Relaxed structures from a DFT study of interstitial O in a stack of amorphous HfO2 between TiN(001) electrodes

They can include metastable forms and reference structures, such as a clean host or a free molecule. Learned potentials proposed many of the starting structures, and made any amorphous part.

A periodic cell (Hf53N65O107Ti65), relaxed in HSE06:
290
Lattice="10.79 0 0 0 10.79 0 -0.3902 -0.1193 27.2244" pbc="T T T"
N 10.294 4.471 0.006
N 5.316 7.792 0.018
N 9.415 8.665 0.008
N 0.331 0.317 0.073
Ti 2.386 0.719 0.052
N 4.484 1.159 0.096
Ti 6.553 1.693 0.076
N 8.623 1.996 0.096
Ti 10.696 2.278 0.113
Ti 8.138 4.096 0.073
Ti 1.652 4.901 0.084
Ti 5.667 5.717 0.052
N 7.784 6.163 0.085
Ti 9.878 6.604 0.076
N 1.15 6.943 0.06
Ti 3.234 7.352 0.062
Ti 7.346 8.115 0.081
Ti 0.72 9.088 0.121
Ti 4.89 9.891 0.092
Ti 9.081 10.761 0.133
Ti 2.854 9.446 2.042
N 2.403 0.743 2.129
Ti 4.49 1.124 2.149
N 10.709 2.408 2.112
Ti 2.004 2.817 2.102
N 4.059 3.245 2.092
Ti 6.133 3.602 2.072
N 8.207 4.071 2.115
Ti 10.3 4.518 2.088
N 1.582 4.88 2.113
Ti 3.608 5.346 2.076
N 5.72 5.725 2.097
N 3.238 7.374 2.12
N 7.379 8.219 2.117
Ti 9.459 8.579 2.058
Ti 6.908 10.358 2.06
N 9.051 10.718 2.142
Ti 0.339 0.346 2.19
N 6.556 1.587 2.15
Ti 8.639 2.035 2.17
Ti 7.828 6.112 2.177
N 9.873 6.554 2.15
Ti 1.143 6.928 2.157
Ti 5.33 7.829 2.161
N 0.757 9.042 2.154
N 4.884 9.869 2.15
N 4.483 1.159 4.228
N 8.633 1.985 4.227
Ti 10.712 2.364 4.17
N 2.001 2.817 4.22
Ti 4.079 3.28 4.2
N 6.142 3.651 4.205
Ti 8.195 4.065 4.197
N 10.296 4.48 4.208
Ti 1.629 4.874 4.168
N 3.647 5.308 4.209
Ti 5.675 5.748 4.212
N 7.808 6.151 4.221
N 1.169 6.976 4.215
Ti 3.248 7.384 4.218
N 5.323 7.801 4.198
Ti 7.392 8.252 4.24
N 9.468 8.629 4.231
Ti 0.749 9.099 4.207
N 2.833 9.464 4.227
Ti 4.891 9.825 4.242
N 6.973 10.287 4.215
N 0.346 0.333 4.256
Ti 2.4 0.736 4.272
Ti 6.574 1.533 4.272
Ti 9.897 6.59 4.277
Ti 9.077 10.689 4.265
Ti 5.36 7.822 6.246
Ti 0.328 0.346 6.324
N 2.4 0.775 6.337
Ti 4.492 1.198 6.345
N 6.574 1.577 6.319
Ti 8.613 2.028 6.286
Ti 1.988 2.801 6.319
N 4.069 3.228 6.297
Ti 6.138 3.616 6.295
N 8.227 4.057 6.318
Ti 10.334 4.517 6.298
N 1.586 4.892 6.341
N 5.741 5.726 6.28
Ti 7.859 6.106 6.283
N 9.894 6.543 6.34
Ti 1.12 6.967 6.264
N 3.249 7.382 6.292
N 7.423 8.213 6.329
N 0.752 9.058 6.32
N 4.913 9.884 6.333
N -0.083 2.405 6.35
Ti 3.654 5.25 6.361
Ti 9.514 8.582 6.37
Ti 2.81 9.505 6.409
Ti 6.99 10.314 6.361
N 9.057 10.709 6.362
Ti 3.27 7.353 8.226
Ti 6.609 1.518 8.348
N 6.153 3.646 8.316
Ti 5.744 5.775 8.313
Ti 2.339 0.784 8.372
N 8.611 1.978 8.424
N 1.973 2.848 8.397
Ti 4.086 3.355 8.355
Ti 8.213 3.988 8.373
N 10.316 4.474 8.381
N 7.83 6.121 8.426
Ti 9.965 6.527 8.388
N 1.188 6.989 8.365
N 5.343 7.818 8.36
Ti 7.399 8.269 8.366
Ti 0.778 9.014 8.369
Ti 4.955 9.788 8.359
Ti 9.078 10.715 8.436
N 0.355 0.352 8.485
N 4.464 1.192 8.496
Ti -0.112 2.476 8.522
Ti 1.565 4.887 8.47
N 3.668 5.366 8.495
N 9.521 8.628 8.503
N 2.87 9.422 8.514
N 6.983 10.253 8.508
O 8.209 4.053 10.333
O 5.773 5.782 10.317
O 10.394 2.31 10.412
O 7.657 8.147 10.431
O 0.8 9.265 10.443
O 6.543 1.356 10.476
O 4.109 3.368 10.494
O 1.741 5.212 10.522
O 9.804 6.521 10.494
O 2.473 0.608 10.55
Hf 2.876 9.281 10.643
O 4.836 10.068 10.599
O 9.069 10.629 10.587
Hf 4.481 1.441 10.665
Hf 3.837 5.368 10.712
Hf 7.737 5.982 10.662
O 3.497 7.418 11.128
Hf 9.752 8.539 11.104
Hf 0.343 0.631 11.191
Hf 8.284 2.227 11.262
Hf 6.805 9.823 11.336
Hf 0.683 5.575 12.174
O 7.291 3.192 12.637
O 7.592 6.166 12.642
O -0.084 7.458 12.586
O 5.819 8.556 12.601
O 9.637 1.566 12.704
O 4.202 1.673 12.73
O 8.436 9.018 12.657
O -0.031 9.98 12.696
O 7.096 0.404 12.8
O 1.338 1.429 12.763
O 10.128 4.292 12.833
O 4.285 5.404 12.762
O 2.658 9.343 12.78
O 1.952 4.02 13.04
Hf 4.133 7.516 13.27
O 1.944 6.616 13.568
Hf 3.832 3.619 13.701
Hf 2.816 0.5 13.772
Hf 9.107 -0.047 13.887
Hf 8.024 4.532 13.885
Hf 0.407 2.897 13.995
Hf 7.449 7.756 14.009
Hf 0.969 8.55 13.951
Hf 6.161 0.748 14.633
O 5.574 7.111 14.604
O 4.458 10.332 14.662
O 9.001 6.204 14.753
O 2.441 2.237 14.86
O 7.483 9.754 14.877
O 7.976 1.438 15.014
O 5.01 2.365 15.101
O 3.099 7.931 15.13
O 10.177 9.336 15.072
O 9.304 3.663 15.235
O 6.579 4.791 15.175
O 1.863 10.158 15.194
O -0.175 1.272 15.277
O 0.799 4.627 15.398
O 3.59 4.558 15.496
Hf 2.208 6.056 15.637
O 7.58 7.645 16.053
O 0.51 7.104 16.161
Hf 9.939 5.414 16.329
Hf 6.152 6.255 16.456
Hf 3.858 9.491 16.457
Hf 9.036 2.159 16.603
Hf 3.583 2.62 16.615
Hf 0.359 10.426 16.583
O 6.031 10.666 16.714
Hf 7.71 9.473 16.963
O 9.185 0.171 17.07
O 3.333 0.69 17.152
O 4.823 7.821 17.163
O 7.401 2.427 17.63
O 10.249 3.521 17.626
O 7.645 5.325 17.69
O 2.325 6.304 17.722
O 1.999 9.248 17.7
O 5.024 5.22 17.924
O 0.928 0.977 18.037
O 4.977 2.537 18.037
O 2.381 3.522 18.03
O 10.182 9.044 18.017
O 10.035 6.286 18.306
Hf 0.806 7.566 18.348
O 7.138 7.916 18.349
O 4.466 9.856 18.578
Hf 5.889 0.818 18.698
Hf 6.454 3.851 18.673
O 7.544 10.464 18.861
Hf 2.602 0.022 19.049
Hf 3.306 5.135 19.045
Hf 0.655 2.773 19.072
Hf 5.313 8.034 19.191
Hf 8.28 6.502 19.412
Hf 9.51 10.279 19.559
O 9.685 1.532 19.652
O 6.811 2.113 20.047
O 3.808 6.914 20.111
O 7.738 4.48 20.163
O 0.68 10.091 20.156
O 4.442 1.002 20.269
O 4.717 4.136 20.308
O 6.376 6.532 20.252
O 1.167 6.988 20.324
O 8.7 8.511 20.299
O 1.948 1.584 20.397
O 2.095 4.278 20.49
O 10.38 3.723 20.553
O 5.934 9.29 20.7
Hf 8.546 2.736 20.811
O 3.021 9.61 20.797
O 9.354 6.229 21.223
Hf 3.42 2.801 21.501
Hf 0.422 5.317 21.48
Hf 5.656 5.358 21.749
Hf 2.714 7.614 21.79
Hf 4.674 10.415 21.847
O 9.034 10.662 21.847
Hf 1.474 -0.019 21.86
Hf 7.648 9.088 21.892
O 3.251 0.933 22.591
O 8.431 2.405 22.757
O 4.918 3.509 22.781
O 1.674 6.199 22.834
O 4.126 6.19 22.763
O 6.619 7.268 22.762
O 4.172 8.675 22.868
O 2.218 3.514 23.012
O 7.053 4.788 23.036
O 1.635 9.109 22.954
O 6.392 10.385 23.009
O 0.518 1.213 23.092
O 10.065 4.809 23.142
Hf 8.527 6.188 23.059
O 8.976 8.194 23.138
Hf 9.402 1.014 23.595
Hf 2.942 5.218 24.319
Hf 5.161 7.562 24.332
Hf 5.925 3.612 24.627
Hf 1.7 2.382 24.681
O 5.118 5.565 25.044
O 3.053 7.249 25.048
Hf 2.328 9.269 24.957
O 8.555 10.529 24.981
O 6.123 1.635 25.116
O 10.348 2.321 25.103
Hf 9.847 4.336 25.124
O 9.253 6.396 25.078
Hf 9.208 8.473 25.131
Hf 6.389 10.462 25.102
O 2.125 0.507 25.213
O 3.599 3.312 25.16
O 1.187 4.552 25.193
O 6.933 8.302 25.192
O 4.537 9.55 25.186
O 7.858 3.915 25.282
O 0.342 8.946 25.266
N 1.612 2.643 27.105
N 5.728 3.579 27.078
N 2.433 9.311 27.142
Ti 3.694 3.125 27.219
N 3.24 5.193 27.189
N 6.573 10.223 27.217

A periodic cell (Hf53N65O107Ti65), relaxed in HSE06:
290
Lattice="10.79 0 0 0 10.79 0 -0.3902 -0.1193 27.2244" pbc="T T T"
Ti 4.048 3.265 0.01
N 10.251 4.494 0.018
N 5.283 7.823 0.021
N 9.383 8.686 0.005
N 0.294 0.34 0.074
Ti 2.346 0.742 0.06
N 4.446 1.185 0.1
Ti 6.523 1.716 0.08
N 8.586 2.022 0.096
Ti 10.652 2.303 0.125
Ti 8.095 4.126 0.089
Ti 1.604 4.932 0.092
Ti 5.633 5.744 0.057
N 7.747 6.189 0.09
Ti 9.843 6.622 0.087
N 1.109 6.967 0.064
Ti 3.196 7.385 0.076
Ti 7.309 8.147 0.092
Ti 0.686 9.116 0.118
Ti 4.854 9.93 0.091
Ti 9.043 10.783 0.13
N 2.362 0.77 2.13
N 10.669 2.433 2.123
Ti 1.961 2.838 2.115
N 4.016 3.273 2.094
Ti 6.092 3.635 2.081
N 8.168 4.1 2.123
Ti 10.267 4.539 2.094
N 1.541 4.909 2.125
Ti 3.562 5.374 2.066
N 5.677 5.756 2.105
N 3.196 7.405 2.125
N 7.342 8.25 2.121
Ti 9.421 8.613 2.062
Ti 2.808 9.475 2.057
N 4.846 9.897 2.148
Ti 6.875 10.386 2.061
N 9.01 10.745 2.144
Ti 0.292 0.374 2.185
Ti 4.45 1.153 2.152
N 6.515 1.617 2.151
Ti 8.601 2.057 2.169
Ti 7.782 6.149 2.185
N 9.832 6.583 2.151
Ti 1.104 6.965 2.166
Ti 5.287 7.857 2.164
N 0.714 9.07 2.156
N 4.44 1.192 4.226
N 8.588 2.017 4.231
Ti 10.662 2.4 4.176
N 1.957 2.851 4.217
Ti 4.035 3.312 4.189
N 6.1 3.683 4.212
Ti 8.149 4.099 4.198
N 10.251 4.511 4.214
Ti 1.591 4.903 4.185
N 3.606 5.34 4.217
Ti 5.632 5.774 4.219
N 7.762 6.179 4.228
N 1.127 7.004 4.221
Ti 3.204 7.406 4.213
N 5.278 7.833 4.207
Ti 7.357 8.28 4.229
N 9.425 8.658 4.233
Ti 0.704 9.122 4.222
N 2.79 9.492 4.228
Ti 4.85 9.865 4.247
N 6.929 10.319 4.215
N 0.302 0.364 4.255
Ti 2.358 0.78 4.281
Ti 6.532 1.57 4.271
Ti 9.85 6.615 4.271
Ti 9.025 10.717 4.266
Ti 0.286 0.374 6.327
N 2.356 0.796 6.338
Ti 4.445 1.224 6.342
N 6.526 1.609 6.315
Ti 8.566 2.061 6.291
N 10.661 2.439 6.349
Ti 1.941 2.833 6.305
N 4.022 3.272 6.301
Ti 6.095 3.652 6.298
N 8.18 4.092 6.321
Ti 10.284 4.552 6.3
N 1.538 4.926 6.343
N 5.693 5.76 6.291
Ti 7.802 6.138 6.285
N 9.851 6.579 6.341
Ti 1.095 7.004 6.273
N 3.204 7.418 6.309
Ti 5.289 7.852 6.254
N 7.372 8.245 6.329
N 0.708 9.088 6.316
N 4.866 9.914 6.327
Ti 3.605 5.318 6.399
Ti 9.477 8.616 6.371
Ti 2.761 9.514 6.391
Ti 6.947 10.345 6.354
N 9.012 10.739 6.355
Ti 6.556 1.554 8.342
N 6.106 3.681 8.319
Ti 5.703 5.809 8.331
Ti 3.214 7.367 8.34
Ti 4.923 9.825 8.341
Ti 9.015 -0.037 8.425
Ti 2.285 0.866 8.359
N 8.56 2.015 8.434
N 1.927 2.881 8.402
Ti 4.035 3.381 8.356
Ti 8.171 4.03 8.376
N 10.258 4.507 8.38
N 7.783 6.15 8.439
Ti 9.912 6.549 8.395
N 1.131 7.015 8.368
N 5.305 7.851 8.353
Ti 7.356 8.295 8.363
Ti 0.724 9.045 8.355
N 0.307 0.391 8.483
N 4.417 1.246 8.479
Ti 10.629 2.507 8.501
Ti 1.514 4.912 8.464
N 3.622 5.372 8.508
N 9.471 8.661 8.516
N 2.818 9.48 8.475
N 6.937 10.288 8.499
O 8.169 4.084 10.344
O 10.351 2.344 10.412
O 5.735 5.825 10.375
O 7.585 8.171 10.421
O 0.757 9.275 10.422
O 2.41 0.678 10.508
O 6.497 1.368 10.489
O 4.059 3.396 10.521
O 9.755 6.561 10.457
O 4.776 10.137 10.494
O 9.016 10.678 10.546
Hf 4.423 1.471 10.638
O 1.653 5.18 10.596
O 3.285 7.407 10.581
Hf 2.852 9.318 10.603
Hf 3.766 5.407 10.661
Hf 7.702 6.003 10.707
Hf 9.667 8.591 11.013
Hf 0.313 0.665 11.152
Hf 8.263 2.236 11.212
Hf 6.716 9.843 11.317
Hf 0.625 5.561 12.238
O 5.518 8.633 12.371
O 7.28 3.177 12.641
O 10.433 7.422 12.639
O 8.353 9.051 12.599
O -0.139 9.984 12.597
O 9.564 1.55 12.689
O 4.141 1.65 12.729
O 7.832 6.133 12.703
O 2.532 9.442 12.674
O 7.022 0.373 12.832
O 1.284 1.399 12.79
O 4.316 5.441 12.795
O 10.155 4.199 12.87
O 1.964 4.025 13.12
Hf 4.641 7.375 13.513
Hf 3.83 3.597 13.675
O 1.782 6.68 13.658
Hf 0.916 8.605 13.717
Hf 2.786 0.446 13.756
Hf 9.031 -0.033 13.868
Hf 8.101 4.421 13.913
Hf 0.401 2.835 14.081
Hf 8.305 7.67 14.152
O 6.258 7.169 14.524
Hf 6.107 0.7 14.639
O 4.419 10.286 14.664
O 9.268 5.973 14.813
O 2.373 2.128 14.916
O 10.09 9.102 14.918
O 7.511 9.661 14.931
O 7.926 1.376 15.058
O 4.965 2.317 15.093
O 1.812 9.97 15.127
O 3.546 7.677 15.249
O 10.512 1.05 15.271
O 9.372 3.471 15.267
O 6.7 4.733 15.252
O 0.883 4.471 15.496
O 3.621 4.488 15.498
Hf 2.244 6.003 15.627
O 8.142 7.589 16.195
O 0.603 6.903 16.369
Hf 10.05 5.197 16.518
Hf 6.583 6.305 16.464
Hf 3.994 9.392 16.489
Hf 3.532 2.578 16.59
Hf 0.34 10.19 16.57
O 5.965 -0.028 16.682
Hf 9.01 1.972 16.656
O 5.547 8.14 16.91
Hf 7.478 9.352 16.991
O 9.154 -0.065 17.17
O 3.61 0.694 17.338
O 7.278 2.388 17.572
O 10.233 3.349 17.627
O 7.961 5.234 17.638
O 2.067 9.169 17.593
O 2.65 6.268 17.75
O 0.992 0.817 17.917
O 2.281 3.48 17.976
O 4.837 3.074 18.063
O 5.367 5.671 18.09
O 10.38 8.878 18.089
Hf 1.021 7.413 18.394
O 7.343 7.748 18.42
O 10.314 6.046 18.49
Hf 5.929 0.96 18.577
O 4.347 9.421 18.575
Hf 6.631 3.959 18.731
Hf 3.553 4.855 18.943
O 7.383 10.43 18.882
Hf 0.694 2.592 19.044
Hf 2.677 10.669 19.037
Hf 5.453 7.76 19.166
Hf 9.535 10.178 19.448
O 9.661 1.45 19.474
Hf 8.549 6.452 19.48
O 6.84 2.187 19.993
O 8.144 4.366 20.029
O 4.535 0.794 20.075
O 0.652 10.131 20.181
O 2.056 1.53 20.322
O 6.673 6.343 20.348
O 4.036 6.716 20.305
O 8.788 8.489 20.325
O 4.92 4.119 20.354
O 1.319 6.933 20.388
O 2.308 4.285 20.496
O -0.201 3.477 20.663
O 5.946 9.027 20.72
Hf 8.648 2.612 20.795
O 3.001 9.533 20.802
O 9.553 6.203 21.271
Hf 3.424 2.832 21.592
Hf 0.549 5.177 21.551
Hf 4.72 10.312 21.744
O 8.987 -0.07 21.806
Hf 5.579 5.454 21.802
Hf 2.748 7.555 21.821
Hf 1.515 -0.032 21.855
Hf 7.67 9.084 21.882
O 3.342 0.916 22.493
O 8.453 2.412 22.762
O 4.848 3.591 22.84
O 6.599 7.273 22.824
O 1.673 6.174 22.91
O 4.091 6.232 22.917
O 4.18 8.693 22.894
O 2.131 3.503 22.995
O 7.041 4.789 22.997
Hf 8.543 6.155 23.024
O 1.646 9.11 22.968
O 6.388 10.384 22.961
O 0.534 1.185 23.088
O 8.968 8.181 23.123
O 10.063 4.744 23.158
Hf 9.408 1.005 23.584
Hf 5.153 7.594 24.373
Hf 2.918 5.274 24.451
Hf 1.649 2.409 24.714
Hf 5.906 3.648 24.652
Hf 2.296 9.297 24.96
O 8.528 10.54 24.964
O 6.088 1.664 25.11
O 10.318 2.321 25.107
Hf 9.805 4.335 25.134
O 5.122 5.591 25.106
O 9.219 6.394 25.053
O 3.02 7.291 25.109
Hf 9.171 8.474 25.124
Hf 6.364 10.495 25.078
O 2.109 0.537 25.214
O 3.546 3.332 25.17
O 1.137 4.563 25.216
O 6.922 8.345 25.208
O 4.516 9.586 25.197
O 7.821 3.937 25.291
O 0.306 8.972 25.264
N 1.57 2.666 27.12
N 5.69 3.6 27.085
N 3.197 5.225 27.159
N 2.399 9.343 27.154
N 6.534 10.258 27.202
